Relaxed point defects in Fe5VMn3Mg6H30 (P1)

Each is one defect in a periodic cell, named by the atoms that it adds and removes. Nearby atoms may have rearranged, and its site needn't be the most stable one. Unless it was free, the lattice is the bulk crystal's, which may come from another functional.

One Mn vacancy (Fe15H90Mg18Mn8V3, net moment 17 μB), relaxed in r2SCAN:
134
Lattice="-6.4626 7.6764 0.0051 -0.029 -13.1813 5.3558 3.8513 -16.4617 16.0842" pbc="T T T"
H -2.599 2.392 0.306
H -1.335 -0.342 0.84
H -4.358 3.523 0.913
Fe -3.885 2.061 1.091
H -1.808 -2.262 1.96
H -5.559 -0.318 2.982
H -2.066 -0.156 3.004
Mg -5.176 3.538 2.956
H -1.247 -7.175 3.549
H -0.679 -3.366 3.467
Mn -3.827 0.727 3.519
Mg -2.552 -2.178 4.039
H -6.396 -2.106 4.001
H -3.077 -6.146 4.112
H 0.618 -5.913 4.058
Fe -2.481 -7.556 4.401
H -4.436 -1.36 4.494
H -5.275 -5.105 4.612
Mg -1.296 -5.078 4.572
Mg 0.085 -7.902 5.063
H -3.204 -4.015 5.092
H -0.628 -11.693 5.168
H -3.789 -7.912 5.171
Fe -0.086 -13.115 5.433
H -4.431 0.828 5.468
Mn -5.183 -3.134 5.602
H -1.824 -7.021 5.69
H -1.439 -2.805 5.74
Mg -3.998 -5.976 6.022
H -0.734 -9.663 6.148
H 0.134 -6.024 6.212
H -3.454 -2.246 6.317
H -1.812 -4.859 6.549
Fe -2.626 -3.547 6.455
V -2.568 -8.75 6.638
H 0.604 -12.653 6.736
H 1.145 -8.634 6.724
Mg -1.323 -11.631 7.231
H -3.804 -4.206 7.212
H -4.719 -7.723 7.284
H -0.77 -7.801 7.354
Fe -0.098 -9.189 7.473
H 0.631 -10.556 7.586
H -2.759 -6.728 7.632
Mn -0.044 -14.438 7.725
H -3.245 -10.756 7.797
H -1.311 -9.743 8.254
Mg -3.93 -2.021 8.326
H -0.789 -5.666 8.419
Fe -3.899 -7.28 8.518
H -4.614 -5.906 8.462
H -3.188 -8.659 8.561
H -0.137 -12.348 8.848
H 0.574 -8.778 8.803
Mn -2.671 -4.855 8.833
H 1.882 -11.404 9.401
Mg -1.313 -7.646 9.357
H -5.027 -7.806 9.462
H -0.616 -14.319 9.637
Fe -1.325 -12.935 9.651
H -2.023 -11.545 9.651
H -3.154 -6.789 9.788
Mg -0.047 -10.532 9.937
H -3.973 -10.4 9.94
H -1.951 -9.347 10.415
H -2.46 -13.545 10.523
Mg 1.22 -13.426 10.484
H 0.578 -17.274 10.625
Fe -5.177 -10.977 10.734
Fe 2.549 -11.007 10.745
H -3.327 -4.762 10.859
H -0.631 -12.571 10.988
Mn -3.892 -8.575 11.019
H 0.025 -8.464 10.958
H 1.274 -11.448 11.503
H 0.346 -15.058 11.647
H -1.86 -7.435 11.561
Mg -2.549 -11.361 11.679
Fe -1.262 -8.851 11.712
H 2.469 -14.387 11.943
H -0.721 -10.296 11.953
V -1.416 -14.241 12.135
H -4.498 -10.531 12.052
H -2.52 -9.333 12.496
Mg -0.069 -17.093 12.615
H -3.263 -13.394 12.554
H 0.772 -13.252 12.766
Fe 1.265 -14.712 12.876
H 1.784 -16.172 12.992
Mn 1.278 -19.961 13.14
H -1.372 -12.457 13.134
H -2.054 -16.267 13.167
H -3.232 -11.446 13.678
Mg -2.546 -7.625 13.716
H 0.057 -15.056 13.784
H 0.66 -11.255 13.83
Fe -2.682 -12.884 13.915
H 2.1 -14.304 14.111
H 1.179 -18.041 14.193
H -2.045 -14.274 14.174
H 2.5 -20.93 14.69
Mg -0.105 -13.053 14.733
H 3.162 -16.914 14.835
H -0.578 -17.012 14.926
H 0.561 -19.885 15.139
Fe -0.035 -18.462 15.064
H -2.05 -12.335 15.227
Mg 1.278 -15.985 15.291
H -2.661 -16.054 15.364
Mg 2.702 -18.828 15.718
H -1.256 -18.865 15.923
H -0.731 -14.808 15.857
H 1.939 -22.754 15.977
H -2.064 -10.14 16.34
H 0.732 -18.073 16.351
Mn -2.688 -14.078 16.362
H 1.805 -20.566 16.864
Mg -1.358 -16.897 16.905
H 0.44 -15.87 17.341
H 3.786 -19.889 17.448
V -0.032 -19.784 17.399
H 3.164 -23.811 17.463
H -1.362 -14.761 17.905
H -2.055 -18.692 17.988
Mg 1.124 -22.72 18.055
Fe 2.47 -20.203 18.213
H 2.954 -21.671 18.39
H -0.668 -21.646 18.432
H 0 -17.982 18.411
Mn 2.548 -25.542 18.517
H 1.175 -20.549 18.98
Fe -1.271 -18.263 19.255
H -0.773 -19.707 19.485
H 1.896 -25.459 20.662
